La2MoO6 (P-31m)

La2MoO6 was derived from In2MoO6 (P-31m; itself a randomly generated crystal) by replacing In by La.

Method
VASP relaxed the cell in PBEsol, with PBE PAW potentials (O, Mo_sv, La), a 520 eV cutoff, Gaussian smearing of 0.02 eV. That geometry also served for the hybrid HSE06@PBE (GPAW) and r2SCAN (GPAW). A copy was also relaxed with the machine-learned potential PET-OMat-S.

Computing times, on virtual CPUs of a shared server
Method | k-points | One run
PBEsol (VASP) | 5×5×6 | not given
r2SCAN (GPAW) | 5×5×6 | 24 min on 4 CPUs
HSE06@PBE (GPAW) | 3×3×3 | 7.3 min on 2 CPUs
PET-OMat-S | n/a | 1.1 s on 1 CPU
One run is the wall time to compute the 9-atom cell from scratch, at fixed geometry with those k-points, plus any analysis of its bands, orbitals and charges, which differs between methods.

A machine-learned potential finds that this structure, once disturbed, distorts and gains at least 238 meV per atom.

Structure
data_La2MoO6
_symmetry_space_group_name_H-M 'P-31m'
_symmetry_Int_Tables_number 162
_cell_length_a 5.754
_cell_length_b 5.754
_cell_length_c 4.524
_cell_angle_alpha 90
_cell_angle_beta 90
_cell_angle_gamma 120
loop_
_atom_site_label
_atom_site_fract_x
_atom_site_fract_y
_atom_site_fract_z
O1 0 0.28 0.2372
Mo1 0 0 0
La1 0.3333 0.6667 0.5

La has 6 O at 2.40 Å; Mo has 6 O at 1.94 Å.

Properties
Property | Method and value
Band gap (eV) | PBEsol gives 1.74, HSE06@PBE gives 3.45, r2SCAN gives 2.02
Formation energy (eV/atom) | PBEsol gives −2.701
Volume per atom (Å³) | PBEsol gives 14.41, PET-OMat-S gives 14.88
Bulk modulus (GPa) | PBEsol gives 160, PET-OMat-S gives 142
Harmonic-mean electron mass (m_e) | PBEsol gives 0.821
Harmonic-mean hole mass (m_e) | PBEsol gives 1.09
Long-wavelength refractive index | PBEsol gives 2.54

In PBEsol the gap is direct; the valence edge is mainly O p; the conduction edge is mainly Mo d.

Stability
At 0 K, PBEsol finds it unstable, with imaginary vibration at the zone centre (down to 107i cm⁻¹).